Relaxed crystal structures

Fe2VAl (Fm-3m), relaxed in LDA:
{"group": "Fm-3m", "cell": {"a": 5.586}, "sites": [["Fe", "8c", 0.25, 0.25, 0.25], ["V", "4b", 0.5, 0.5, 0.5], ["Al", "4a", 0, 0, 0]]}

VFe4AlSi2 (P4/mmm), relaxed in r2SCAN:
{"group": "P4/mmm", "cell": {"a": 3.927, "c": 5.536}, "sites": [["Fe", "4i", 0, 0.5, 0.2536], ["V", "1b", 0, 0, 0.5], ["Al", "1c", 0.5, 0.5, 0], ["Si", "1a", 0, 0, 0], ["Si", "1d", 0.5, 0.5, 0.5]]}

WFe4Al2Si (P4/mmm), relaxed in r2SCAN:
{"group": "P4/mmm", "cell": {"a": 4.031, "c": 5.63}, "sites": [["Fe", "4i", 0, 0.5, 0.2452], ["W", "1b", 0, 0, 0.5], ["Al", "1c", 0.5, 0.5, 0], ["Si", "1a", 0, 0, 0], ["Al", "1d", 0.5, 0.5, 0.5]]}

Mo3Fe9Ga4Al2 (Pmmn), relaxed in LDA:
{"group": "Pmmn", "origin": 1, "cell": {"a": 12.078, "b": 4.026, "c": 8.53}, "sites": [["Mo", "2a", 0, 0, 0.1739], ["Mo", "4f", 0.3321, 0, 0.1743], ["Al", "2a", 0, 0, 0.5038], ["Ga", "4f", 0.3351, 0, 0.5002], ["Al", "2a", 0, 0, 0.8306], ["Ga", "4f", 0.334, 0, 0.8343], ["Fe", "2b", 0, 0.5, -0.0028], ["Fe", "2b", 0, 0.5, 0.3336], ["Fe", "2b", 0, 0.5, 0.6686], ["Fe", "4f", 0.1657, 0, -0.0014], ["Fe", "4f", 0.166, 0, 0.3346], ["Fe", "4f", 0.1674, 0, 0.6665]]}

MoFe3GaAl (P4/nmm), relaxed in r2SCAN:
{"group": "P4/nmm", "origin": 1, "cell": {"a": 4.216, "c": 17.414}, "sites": [["Ga", "2c", 0, 0.5, 1.0019], ["Mo", "2c", 0, 0.5, 0.163], ["Ga", "2c", 0, 0.5, 0.3316], ["Al", "2c", 0, 0.5, 0.5012], ["Mo", "2c", 0, 0.5, 0.6647], ["Al", "2c", 0, 0.5, 0.8344], ["Fe", "4f", 0, 0, 0.0798], ["Fe", "4f", 0, 0, 0.2484], ["Fe", "4f", 0, 0, 0.4167]]}
